K2HfCl4Br2 (I4/m)

K2HfCl4Br2 was derived from Rb2ZrCl4Br2 (I4/m; itself a constructed crystal) by replacing Zr by Hf, then replacing Rb by K.

Method
Structure relaxed by r2SCAN in our DFT code. Also run on that structure: evGW0@r2SCAN (VASP). Relaxed separately: PBEsol (our DFT code).

Computing times, on virtual CPUs of a shared AMD EPYC server
Method | k-points | One run
r2SCAN (our DFT code) | 5×5×5 | 63 s on 1 CPU
PBEsol (our DFT code) | 5×5×5 | 34 s on 1 CPU
r2SCAN+D3(BJ)-ATM (our DFT code) | 5×5×5 | 41 s on 1 CPU
TM (VASP) | 5×5×5 | not given
DD-RSH-CAM (VASP) | 3×3×3 | not given
HSE06 (VASP) | 2×2×2 | not given
evGW0@r2SCAN (VASP) | 2×2×2 | not given
One run is the wall time to compute the 9-atom cell from scratch, at fixed geometry with those k-points, plus any analysis of its bands, orbitals and charges, which differs between methods. One run of DD-RSH-CAM (VASP) leaves out the run for its permittivity. Semilocal runs correct the energies, forces and stresses of HSE06 (VASP) for a coarse k-mesh, and a single run's time leaves them out.

The evGW0@r2SCAN gap is rough, as its basis and k-mesh aren't fully converged. The formation energy's elemental references include the Br2 molecule.

Structure
The crystal is tetragonal (I4/m). Its primitive cell in fractional coordinates:
a, b, c = 7.334, 7.334, 7.334 Å; α, β, γ = 122.04°, 122.04°, 86.51°
Cl 0.2962 0.1753 0.4714
Cl 0.7038 0.8247 0.5286
Cl 0.1753 0.7038 0.8791
Cl 0.8247 0.2962 0.1209
Br 0.2466 0.2466 0
Br 0.7534 0.7534 0
K 0.75 0.25 0.5
K 0.25 0.75 0.5
Hf 0 0 0

K has 4 Br at 3.55 and 4 Cl at 3.28 Å; Hf has 2 Br at 2.63 and 4 Cl at 2.45 Å.

Properties
Property | r2SCAN | evGW0@r2SCAN | PBEsol
Band gap (eV) | 4.23 | 7.02 | 3.72
Formation energy (eV/atom) | −2.163 | n/a | −1.932
Volume per atom (Å³) | 29.98 | n/a | 29.24
Mean static permittivity | 6.8 | n/a | 7.7
Bulk modulus (GPa) | n/a | n/a | 11
Long-wavelength refractive index | 1.70 | n/a | 1.76

In r2SCAN the gap is nearly direct; the valence edge is mainly Br p and Cl p; the conduction edge is mainly Hf d.

Stability
At 0 K, r2SCAN finds no imaginary vibration at the zone centre.